Relaxed structures from a DFT study of Sc on Cu's site at the 1/2⟨110⟩ edge dislocation in Cu (Fm-3m)

They can include metastable forms and reference structures, such as a clean host or a free molecule. Learned potentials proposed many of the starting structures, and made any amorphous part.

The defect in the dipole's cell (Cu743Sc), relaxed in PBEsol with the first 506 atoms held:
744
Lattice="39.2928 0 0 0.0652 24.6673 2.1821 0 0 8.7284" pbc="T T T"
Cu 5.089 1.185 0.643
Cu 7.713 1.241 0.63
Cu 12.999 1.242 0.629
Cu 15.63 1.194 0.639
Cu 10.354 1.254 0.627
Cu 18.799 7.198 0.646
Cu 23.487 0.863 0.704
Cu 20.872 0.974 0.684
Cu 18.251 1.096 0.66
Cu 4.413 7.314 0.707
Cu 16.393 7.328 0.745
Cu 6.801 7.376 0.841
Cu 14.007 7.36 0.882
Cu 9.194 7.347 0.952
Cu 11.606 7.337 0.968
Cu 11.69 3.262 1.247
Cu 1.09 3.043 1.344
Cu 19.637 3.057 1.338
Cu 3.714 3.163 1.313
Cu 6.355 3.248 1.277
Cu 14.358 3.248 1.267
Cu 17.007 3.177 1.303
Cu 9.016 3.266 1.251
Cu 25.071 9.005 1.345
Cu 27.552 8.967 1.328
Cu 30.038 8.955 1.322
Cu 32.524 8.962 1.328
Cu 35.009 8.998 1.342
Cu 27.433 2.8 1.384
Cu 22.25 2.94 1.364
Cu 24.846 2.852 1.379
Cu 22.6 9.085 1.366
Cu 37.483 9.075 1.36
Cu 0.648 9.191 1.385
Cu 20.147 9.207 1.397
Cu 3.089 9.328 1.43
Cu 17.708 9.346 1.448
Cu 22.742 15.31 1.433
Cu 5.526 9.432 1.498
Cu 15.269 9.433 1.52
Cu 20.303 15.45 1.482
Cu 5.437 15.64 1.531
Cu 15.375 15.643 1.532
Cu 17.848 15.568 1.511
Cu 7.921 15.679 1.546
Cu 12.893 15.679 1.548
Cu 10.399 9.442 1.607
Cu 12.832 9.444 1.587
Cu 7.966 9.455 1.571
Cu 10.407 15.689 1.554
Cu 10.356 5.27 1.825
Cu 13.034 5.269 1.841
Cu 4.961 5.233 1.935
Cu 15.742 5.24 1.909
Cu 7.671 5.276 1.856
Cu 21.044 5.02 2.031
Cu 38.989 5.01 2.039
Cu 2.3 5.124 2.001
Cu 18.425 5.138 1.986
Cu 28.745 4.833 2.072
Cu 31.298 4.831 2.073
Cu 23.625 4.925 2.056
Cu 26.189 4.862 2.068
Cu 33.853 4.858 2.071
Cu 36.414 4.918 2.061
Cu 23.883 11.112 2.106
Cu 26.346 11.054 2.075
Cu 21.429 11.22 2.137
Cu 24.061 17.325 2.143
Cu 1.818 11.341 2.164
Cu 18.982 11.357 2.171
Cu 4.266 11.46 2.203
Cu 6.72 11.522 2.248
Cu 16.533 11.468 2.212
Cu 21.652 17.459 2.234
Cu 24.803 23.457 2.235
Cu 22.181 23.559 2.213
Cu 19.561 23.681 2.189
Cu 3.9 23.779 2.171
Cu 16.947 23.789 2.17
Cu 6.506 23.856 2.16
Cu 9.114 23.892 2.158
Cu 11.727 23.894 2.159
Cu 14.338 23.862 2.16
Cu 9.175 11.532 2.286
Cu 11.625 11.528 2.291
Cu 14.078 11.518 2.26
Cu 19.193 17.585 2.266
Cu 6.636 17.729 2.274
Cu 14.188 17.732 2.275
Cu 16.699 17.677 2.273
Cu 9.154 17.755 2.276
Cu 11.671 17.755 2.277
Cu 3.779 1.138 2.835
Cu 6.399 1.22 2.817
Cu 14.316 1.224 2.814
Cu 16.941 1.15 2.831
Cu 9.031 1.251 2.81
Cu 11.678 1.251 2.809
Cu 24.998 6.94 2.784
Cu 27.512 6.899 2.781
Cu 30.03 6.886 2.78
Cu 32.547 6.896 2.782
Cu 35.064 6.934 2.784
Cu 22.495 7.017 2.787
Cu 37.572 7.008 2.784
Cu 0.765 7.115 2.794
Cu 20.02 7.13 2.805
Cu 3.209 7.248 2.841
Cu 25.143 13.148 2.826
Cu 24.791 0.82 2.893
Cu 22.18 0.915 2.877
Cu 19.562 1.036 2.854
Cu 17.591 7.269 2.869
Cu 22.69 13.235 2.871
Cu 20.244 13.369 2.907
Cu 3.01 13.484 2.937
Cu 17.794 13.494 2.938
Cu 5.608 7.36 2.953
Cu 15.2 7.36 2.996
Cu 5.47 13.57 2.965
Cu 7.936 13.607 2.993
Cu 10.403 13.612 3.007
Cu 12.869 13.604 2.997
Cu 15.334 13.572 2.97
Cu 20.692 19.578 3.042
Cu 18.099 19.684 3.009
Cu 5.306 19.753 2.991
Cu 7.864 19.8 2.985
Cu 10.417 19.815 2.985
Cu 12.971 19.803 2.987
Cu 15.529 19.76 2.993
Cu 12.81 7.347 3.118
Cu 7.995 7.365 3.088
Cu 23.334 19.458 3.099
Cu 10.399 7.336 3.155
Cu 7.683 3.263 3.444
Cu 10.353 3.264 3.428
Cu 13.026 3.259 3.437
Cu 20.946 2.996 3.534
Cu 2.4 3.104 3.512
Cu 18.324 3.12 3.504
Cu 5.032 3.214 3.477
Cu 15.685 3.222 3.467
Cu 23.833 9.04 3.537
Cu 26.311 8.982 3.518
Cu 28.795 8.958 3.506
Cu 31.281 8.956 3.506
Cu 33.767 8.975 3.517
Cu 36.248 9.031 3.533
Cu 26.14 2.821 3.565
Cu 23.549 2.892 3.555
Cu 21.371 9.142 3.562
Cu 38.715 9.129 3.553
Cu 1.87 9.259 3.587
Cu 18.926 9.278 3.602
Cu 4.307 9.389 3.643
Cu 23.96 15.253 3.582
Cu 21.523 15.38 3.643
Cu 14.05 9.445 3.74
Cu 16.489 9.4 3.664
Cu 6.747 9.452 3.719
Cu 19.077 15.513 3.68
Cu 4.199 15.605 3.705
Cu 16.613 15.611 3.704
Cu 6.678 15.664 3.721
Cu 9.164 15.687 3.733
Cu 11.65 15.686 3.735
Cu 14.135 15.665 3.723
Cu 22.108 21.536 3.732
Cu 19.487 21.659 3.703
Cu 6.545 21.821 3.673
Cu 14.296 21.827 3.674
Cu 16.885 21.76 3.683
Cu 9.128 21.856 3.671
Cu 11.711 21.858 3.672
Cu 9.183 9.448 3.778
Cu 11.615 9.441 3.786
Cu 9.018 5.274 4.016
Cu 11.693 5.269 4.009
Cu 17.093 5.196 4.133
Cu 6.315 5.265 4.074
Cu 14.385 5.262 4.051
Cu 24.909 4.889 4.246
Cu 35.132 4.884 4.25
Cu 22.338 4.968 4.228
Cu 37.699 4.961 4.234
Cu 0.993 5.065 4.204
Cu 19.741 5.077 4.194
Cu 3.622 5.183 4.154
Cu 27.579 11.041 4.244
Cu 27.468 4.844 4.253
Cu 30.021 4.828 4.255
Cu 32.575 4.841 4.255
Cu 25.114 11.077 4.273
Cu 22.654 11.16 4.304
Cu 20.205 11.288 4.336
Cu 5.203 23.822 4.347
Cu 15.642 23.831 4.346
Cu 7.809 23.879 4.34
Cu 10.42 23.897 4.341
Cu 13.033 23.882 4.341
Cu 3.041 11.406 4.365
Cu 17.758 11.419 4.373
Cu 5.492 11.499 4.407
Cu 15.305 11.501 4.418
Cu 22.862 17.388 4.38
Cu 20.428 17.526 4.438
Cu 23.492 23.503 4.407
Cu 20.87 23.62 4.383
Cu 18.253 23.739 4.361
Cu 7.948 11.531 4.452
Cu 10.4 11.53 4.475
Cu 12.851 11.526 4.461
Cu 17.949 17.636 4.453
Cu 5.379 17.704 4.455
Cu 7.895 17.745 4.457
Cu 12.93 17.747 4.459
Cu 15.445 17.709 4.456
Cu 10.413 17.758 4.459
Cu 20.872 0.974 5.048
Cu 18.251 1.096 5.024
Cu 5.089 1.185 5.007
Cu 7.713 1.241 4.994
Cu 12.999 1.242 4.993
Cu 15.63 1.194 5.003
Cu 10.354 1.254 4.991
Cu 26.254 6.915 4.964
Cu 28.771 6.889 4.962
Cu 31.288 6.888 4.963
Cu 33.806 6.911 4.966
Cu 23.744 6.974 4.967
Cu 36.32 6.966 4.966
Cu 21.253 7.069 4.975
Cu 38.819 7.058 4.969
Cu 1.993 7.179 4.992
Cu 18.799 7.198 5.011
Cu 23.916 13.183 5.031
Cu 23.487 0.863 5.068
Cu 4.413 7.314 5.071
Cu 16.393 7.328 5.109
Cu 21.467 13.3 5.072
Cu 19.02 13.436 5.105
Cu 4.239 13.533 5.133
Cu 16.565 13.54 5.136
Cu 6.801 7.376 5.206
Cu 14.007 7.36 5.246
Cu 6.703 13.594 5.162
Cu 9.17 13.612 5.185
Cu 11.636 13.61 5.187
Cu 14.101 13.593 5.167
Cu 22.005 19.517 5.248
Cu 19.391 19.634 5.205
Cu 16.812 19.727 5.182
Cu 6.586 19.781 5.169
Cu 9.141 19.811 5.166
Cu 11.694 19.812 5.167
Cu 14.249 19.785 5.171
Cu 9.194 7.347 5.316
Cu 11.606 7.337 5.332
Cu 6.355 3.248 5.641
Cu 14.358 3.248 5.632
Cu 9.016 3.266 5.615
Cu 11.69 3.262 5.612
Cu 27.433 2.8 5.749
Cu 22.25 2.94 5.728
Cu 24.846 2.852 5.743
Cu 1.09 3.043 5.708
Cu 19.637 3.057 5.702
Cu 3.714 3.163 5.677
Cu 17.007 3.177 5.668
Cu 25.071 9.005 5.709
Cu 27.552 8.967 5.693
Cu 30.038 8.955 5.686
Cu 32.524 8.962 5.692
Cu 35.009 8.998 5.707
Cu 22.6 9.085 5.73
Cu 37.483 9.075 5.724
Cu 0.648 9.191 5.75
Cu 20.147 9.207 5.761
Cu 3.089 9.328 5.794
Cu 17.708 9.346 5.812
Cu 22.742 15.31 5.798
Cu 20.303 15.45 5.846
Cu 5.526 9.432 5.862
Cu 15.269 9.433 5.884
Cu 7.966 9.455 5.936
Cu 5.437 15.64 5.896
Cu 15.375 15.643 5.896
Cu 17.848 15.568 5.875
Cu 7.921 15.679 5.91
Cu 10.407 15.689 5.918
Cu 12.893 15.679 5.912
Cu 23.424 21.477 5.933
Cu 20.795 21.598 5.898
Cu 18.184 21.713 5.874
Cu 5.251 21.791 5.859
Cu 7.837 21.843 5.854
Cu 13.003 21.847 5.855
Cu 15.589 21.798 5.86
Cu 10.42 21.861 5.854
Cu 10.399 9.442 5.971
Cu 12.832 9.444 5.951
Cu 7.671 5.276 6.22
Cu 10.356 5.27 6.189
Cu 13.034 5.268 6.205
Cu 18.425 5.138 6.35
Cu 4.961 5.233 6.299
Cu 15.742 5.24 6.273
Cu 28.745 4.833 6.436
Cu 31.298 4.831 6.437
Cu 23.625 4.925 6.421
Cu 26.189 4.862 6.432
Cu 33.853 4.858 6.435
Cu 36.414 4.918 6.425
Cu 21.044 5.02 6.395
Cu 38.989 5.01 6.403
Cu 2.3 5.124 6.365
Cu 26.346 11.054 6.439
Cu 23.883 11.112 6.471
Cu 21.429 11.22 6.501
Cu 1.818 11.341 6.528
Cu 18.982 11.357 6.535
Cu 24.061 17.325 6.507
Cu 3.9 23.779 6.536
Cu 16.947 23.789 6.534
Cu 6.506 23.856 6.524
Cu 9.114 23.892 6.523
Cu 11.727 23.894 6.523
Cu 14.338 23.862 6.525
Cu 4.266 11.46 6.567
Cu 6.72 11.522 6.612
Cu 9.175 11.532 6.65
Cu 14.078 11.518 6.624
Cu 16.533 11.468 6.577
Cu 21.652 17.459 6.599
Cu 19.193 17.585 6.631
Cu 6.636 17.729 6.638
Cu 14.188 17.732 6.639
Cu 16.699 17.677 6.637
Cu 9.154 17.755 6.641
Cu 11.671 17.755 6.642
Cu 24.803 23.457 6.599
Cu 22.181 23.559 6.577
Cu 19.561 23.681 6.553
Cu 11.625 11.528 6.655
Cu 24.998 6.94 7.148
Cu 27.512 6.899 7.145
Cu 30.03 6.886 7.144
Cu 32.547 6.896 7.146
Cu 35.064 6.934 7.148
Cu 37.572 7.008 7.148
Cu 22.18 0.915 7.241
Cu 19.562 1.036 7.218
Cu 3.779 1.138 7.199
Cu 6.399 1.22 7.181
Cu 14.316 1.224 7.178
Cu 16.941 1.15 7.195
Cu 9.031 1.251 7.173
Cu 11.678 1.251 7.173
Cu 22.495 7.017 7.151
Cu 0.765 7.115 7.157
Cu 20.02 7.13 7.168
Cu 3.209 7.248 7.204
Cu 17.591 7.269 7.233
Cu 25.143 13.148 7.19
Cu 22.69 13.235 7.235
Cu 24.791 0.82 7.256
Cu 5.608 7.36 7.316
Cu 20.244 13.369 7.271
Cu 3.01 13.484 7.302
Cu 17.794 13.494 7.303
Cu 5.47 13.57 7.33
Cu 15.334 13.572 7.334
Cu 7.864 19.8 7.349
Cu 10.417 19.815 7.349
Cu 15.2 7.36 7.36
Cu 7.936 13.607 7.357
Cu 10.403 13.612 7.371
Cu 12.869 13.604 7.362
Cu 20.692 19.578 7.406
Cu 18.099 19.684 7.374
Cu 5.306 19.753 7.355
Cu 12.971 19.803 7.351
Cu 15.529 19.76 7.357
Cu 10.399 7.336 7.519
Cu 12.809 7.347 7.482
Cu 7.995 7.365 7.452
Cu 23.334 19.458 7.463
Cu 5.032 3.214 7.841
Cu 15.685 3.222 7.83
Cu 7.683 3.263 7.808
Cu 10.353 3.264 7.792
Cu 13.026 3.259 7.801
Cu 26.14 2.821 7.929
Cu 23.549 2.892 7.919
Cu 20.946 2.996 7.898
Cu 2.4 3.104 7.875
Cu 18.324 3.12 7.868
Cu 23.833 9.04 7.901
Cu 26.311 8.982 7.882
Cu 28.795 8.958 7.869
Cu 31.281 8.956 7.869
Cu 33.767 8.975 7.881
Cu 36.248 9.031 7.896
Cu 21.371 9.142 7.926
Cu 38.715 9.129 7.917
Cu 23.96 15.253 7.947
Cu 1.87 9.259 7.951
Cu 18.926 9.278 7.965
Cu 4.307 9.389 8.007
Cu 16.489 9.4 8.028
Cu 21.523 15.379 8.007
Cu 19.077 15.513 8.045
Cu 6.545 21.821 8.037
Cu 14.296 21.827 8.038
Cu 16.885 21.76 8.048
Cu 9.128 21.856 8.036
Cu 11.711 21.858 8.036
Cu 9.183 9.448 8.142
Cu 14.05 9.445 8.104
Cu 6.747 9.452 8.083
Cu 4.199 15.605 8.07
Cu 16.613 15.611 8.069
Cu 6.678 15.664 8.086
Cu 9.164 15.687 8.098
Cu 11.65 15.686 8.099
Cu 14.135 15.665 8.088
Cu 22.108 21.536 8.097
Cu 19.487 21.659 8.067
Cu 11.615 9.441 8.15
Cu 6.315 5.265 8.438
Cu 9.018 5.274 8.38
Cu 11.693 5.269 8.373
Cu 14.385 5.262 8.414
Cu 3.622 5.183 8.518
Cu 17.093 5.196 8.497
Cu 27.468 4.844 8.616
Cu 30.021 4.828 8.618
Cu 32.575 4.841 8.619
Cu 24.909 4.889 8.609
Cu 35.132 4.884 8.613
Cu 22.338 4.968 8.592
Cu 37.699 4.961 8.597
Cu 0.993 5.065 8.568
Cu 19.741 5.077 8.558
Cu 27.579 11.041 8.608
Cu 25.114 11.077 8.637
Cu 22.654 11.16 8.668
Cu 20.205 11.288 8.699
Cu 3.041 11.406 8.729
Cu 17.758 11.419 8.737
Cu 22.862 17.388 8.744
Cu 20.87 23.62 8.748
Cu 18.253 23.739 8.725
Cu 5.203 23.822 8.711
Cu 15.642 23.831 8.711
Cu 7.809 23.879 8.705
Cu 10.42 23.897 8.706
Cu 13.033 23.882 8.706
Cu 5.492 11.499 8.771
Cu 7.948 11.531 8.816
Cu 10.4 11.53 8.839
Cu 12.851 11.526 8.825
Cu 15.305 11.501 8.782
Cu 20.428 17.526 8.803
Cu 17.949 17.636 8.818
Cu 5.379 17.704 8.82
Cu 7.895 17.745 8.822
Cu 12.93 17.747 8.823
Cu 15.445 17.709 8.821
Cu 10.413 17.758 8.824
Cu 23.492 23.503 8.771
Cu 26.254 6.915 9.328
Cu 28.771 6.889 9.326
Cu 31.288 6.888 9.327
Cu 33.806 6.911 9.329
Cu 23.744 6.974 9.331
Cu 36.32 6.966 9.33
Cu 21.253 7.069 9.338
Cu 38.819 7.058 9.332
Cu 1.993 7.179 9.356
Cu 23.916 13.183 9.396
Cu 21.467 13.3 9.436
Cu 19.02 13.436 9.47
Cu 4.239 13.533 9.498
Cu 16.565 13.54 9.501
Cu 6.703 13.594 9.527
Cu 9.17 13.612 9.549
Cu 14.101 13.593 9.532
Cu 16.812 19.727 9.546
Cu 6.586 19.781 9.534
Cu 9.141 19.811 9.531
Cu 11.694 19.812 9.532
Cu 14.249 19.785 9.536
Cu 11.636 13.61 9.552
Cu 22.005 19.517 9.613
Cu 19.391 19.634 9.57
Cu 18.184 21.713 10.239
Cu 5.251 21.791 10.224
Cu 7.837 21.843 10.218
Cu 13.003 21.847 10.22
Cu 15.589 21.798 10.224
Cu 10.42 21.861 10.219
Cu 23.424 21.477 10.297
Cu 20.795 21.598 10.263
Cu 26.094 0.789 0.714
Cu 28.708 0.751 0.708
Cu 31.316 0.753 0.707
Cu 33.926 0.789 0.701
Cu 36.535 0.865 0.694
Cu 39.146 0.967 0.679
Cu 2.471 1.085 0.664
Cu 30.016 2.785 1.381
Cu 32.598 2.799 1.38
Cu 35.182 2.849 1.375
Cu 37.776 2.935 1.362
Cu 25.178 15.215 1.364
Cu 34.93 15.172 1.38
Cu 37.364 15.304 1.447
Cu 0.508 15.443 1.489
Cu 2.964 15.559 1.514
Cu 28.843 17.299 1.924
Cu 31.258 17.307 1.923
Cu 33.624 17.151 1.997
Cu 26.446 17.278 2.014
Cu 28.81 11.031 2.054
Cu 31.276 11.025 2.055
Cu 33.745 11.037 2.079
Cu 36.211 11.097 2.106
Cu 38.667 11.207 2.132
Cu 36.021 17.327 2.179
Cu 38.454 17.457 2.247
Cu 27.426 23.408 2.244
Cu 30.079 23.382 2.232
Cu 32.712 23.407 2.228
Cu 35.348 23.467 2.212
Cu 37.966 23.555 2.199
Cu 1.295 23.675 2.187
Cu 1.632 17.574 2.269
Cu 4.126 17.667 2.271
Cu 27.597 13.117 2.783
Cu 30.046 13.109 2.764
Cu 32.497 13.094 2.79
Cu 34.957 13.119 2.836
Cu 27.396 0.77 2.897
Cu 29.996 0.768 2.899
Cu 32.624 0.763 2.885
Cu 35.228 0.818 2.879
Cu 37.852 0.928 2.877
Cu 1.164 1.028 2.857
Cu 37.412 13.221 2.872
Cu 0.562 13.36 2.908
Cu 0.201 19.571 3.027
Cu 2.756 19.674 3.003
Cu 36.9 19.468 3.063
Cu 26.017 19.384 3.176
Cu 28.681 19.373 3.224
Cu 31.328 19.376 3.24
Sc 34.111 19.362 3.184
Cu 39.081 2.993 3.539
Cu 26.398 15.198 3.509
Cu 28.833 15.198 3.458
Cu 31.262 15.188 3.46
Cu 33.698 15.151 3.527
Cu 28.72 2.795 3.568
Cu 31.309 2.788 3.563
Cu 33.89 2.821 3.558
Cu 36.476 2.888 3.551
Cu 36.15 15.219 3.596
Cu 38.579 15.378 3.652
Cu 1.734 15.504 3.686
Cu 38.072 21.548 3.723
Cu 1.374 21.655 3.7
Cu 3.962 21.753 3.684
Cu 24.739 21.432 3.77
Cu 27.383 21.391 3.799
Cu 30.034 21.394 3.807
Cu 32.654 21.445 3.814
Cu 35.483 21.494 3.763
Cu 27.641 17.287 4.14
Cu 30.048 17.301 4.093
Cu 30.044 11.03 4.233
Cu 32.51 11.029 4.249
Cu 32.457 17.268 4.153
Cu 34.979 11.059 4.276
Cu 37.44 11.147 4.3
Cu 0.597 11.274 4.329
Cu 34.865 17.172 4.332
Cu 25.255 17.287 4.262
Cu 37.241 17.397 4.403
Cu 0.393 17.519 4.443
Cu 26.111 23.429 4.424
Cu 28.738 23.405 4.427
Cu 31.352 23.433 4.433
Cu 34.033 23.424 4.396
Cu 36.692 23.541 4.404
Cu 39.287 23.623 4.379
Cu 2.6 23.731 4.362
Cu 2.876 17.625 4.453
Cu 39.148 0.969 5.049
Cu 2.473 1.086 5.029
Cu 26.369 13.126 4.984
Cu 28.822 13.113 4.951
Cu 31.273 13.108 4.955
Cu 33.727 13.103 4.997
Cu 36.185 13.162 5.039
Cu 31.323 0.746 5.068
Cu 26.092 0.791 5.079
Cu 28.7 0.758 5.081
Cu 33.927 0.785 5.057
Cu 36.531 0.857 5.055
Cu 38.632 13.291 5.073
Cu 1.784 13.425 5.106
Cu 38.194 19.519 5.22
Cu 1.472 19.626 5.2
Cu 4.031 19.718 5.178
Cu 24.672 19.411 5.319
Cu 35.593 19.38 5.342
Cu 27.364 19.374 5.394
Cu 30.009 19.374 5.411
Cu 32.631 19.366 5.47
Cu 30.048 15.197 5.633
Cu 30.018 2.782 5.746
Cu 32.6 2.795 5.745
Cu 35.182 2.845 5.739
Cu 37.774 2.933 5.726
Cu 25.178 15.214 5.728
Cu 27.615 15.193 5.659
Cu 32.482 15.178 5.674
Cu 34.924 15.161 5.771
Cu 37.359 15.305 5.809
Cu 0.505 15.444 5.853
Cu 2.964 15.558 5.878
Cu 34.09 21.347 5.89
Cu 36.761 21.483 5.92
Cu 0.077 21.602 5.896
Cu 2.669 21.707 5.874
Cu 26.06 21.401 5.969
Cu 28.708 21.39 5.993
Cu 31.354 21.395 5.994
Cu 28.837 17.297 6.286
Cu 31.245 17.291 6.289
Cu 28.81 11.032 6.417
Cu 31.277 11.029 6.419
Cu 33.745 11.04 6.443
Cu 26.445 17.276 6.379
Cu 33.646 17.264 6.387
Cu 36.211 11.098 6.47
Cu 38.666 11.209 6.496
Cu 36.04 17.304 6.557
Cu 38.459 17.458 6.613
Cu 1.632 17.575 6.633
Cu 4.127 17.668 6.636
Cu 27.421 23.412 6.613
Cu 30.055 23.403 6.613
Cu 32.724 23.385 6.576
Cu 35.343 23.443 6.565
Cu 37.977 23.562 6.572
Cu 1.298 23.678 6.556
Cu 27.595 13.116 7.146
Cu 30.045 13.108 7.128
Cu 32.624 0.759 7.249
Cu 35.228 0.816 7.242
Cu 37.836 0.909 7.232
Cu 1.162 1.026 7.22
Cu 32.5 13.102 7.156
Cu 34.957 13.118 7.209
Cu 37.409 13.226 7.239
Cu 30.017 0.742 7.252
Cu 27.398 0.767 7.261
Cu 0.56 13.361 7.272
Cu 36.899 19.451 7.439
Cu 0.18 19.574 7.393
Cu 2.752 19.675 7.369
Cu 26.021 19.384 7.542
Cu 34.142 19.368 7.503
Cu 28.702 19.374 7.595
Cu 31.321 19.363 7.604
Cu 28.829 15.195 7.821
Cu 31.258 15.184 7.823
Cu 28.726 2.786 7.928
Cu 31.309 2.785 7.927
Cu 33.89 2.819 7.924
Cu 36.477 2.886 7.915
Cu 39.076 2.986 7.899
Cu 26.397 15.197 7.873
Cu 33.7 15.179 7.893
Cu 36.143 15.24 7.97
Cu 38.578 15.377 8.016
Cu 1.733 15.504 8.049
Cu 3.963 21.753 8.048
Cu 24.739 21.431 8.134
Cu 32.748 21.361 8.107
Cu 35.413 21.424 8.08
Cu 38.055 21.54 8.09
Cu 1.373 21.656 8.067
Cu 27.384 21.39 8.167
Cu 30.048 21.386 8.181
Cu 27.638 17.286 8.506
Cu 30.04 17.298 8.458
Cu 32.442 17.256 8.495
Cu 30.041 11.024 8.596
Cu 32.511 11.027 8.612
Cu 34.98 11.057 8.642
Cu 25.253 17.286 8.626
Cu 37.441 11.147 8.664
Cu 0.597 11.274 8.693
Cu 34.831 17.273 8.657
Cu 34.032 23.432 8.741
Cu 36.652 23.498 8.749
Cu 39.279 23.616 8.745
Cu 2.6 23.731 8.728
Cu 37.237 17.388 8.773
Cu 0.392 17.518 8.809
Cu 2.876 17.625 8.817
Cu 26.11 23.428 8.79
Cu 28.744 23.398 8.794
Cu 31.407 23.38 8.773
Cu 26.369 13.126 9.349
Cu 28.819 13.113 9.315
Cu 31.263 13.09 9.314
Cu 33.728 13.101 9.358
Cu 36.188 13.164 9.402
Cu 38.634 13.289 9.436
Cu 1.785 13.425 9.47
Cu 4.031 19.717 9.543
Cu 35.553 19.411 9.585
Cu 38.182 19.514 9.599
Cu 1.468 19.625 9.558
Cu 32.734 19.348 9.664
Cu 24.671 19.411 9.683
Cu 27.366 19.374 9.752
Cu 30.031 19.371 9.791
Cu 32.461 15.134 10.022
Cu 27.614 15.195 10.025
Cu 30.044 15.201 9.998
Cu 2.668 21.705 10.238
Cu 26.06 21.401 10.333
Cu 31.426 21.356 10.338
Cu 34.079 21.432 10.26
Cu 36.724 21.475 10.276
Cu 0.067 21.596 10.256
Cu 28.719 21.383 10.353
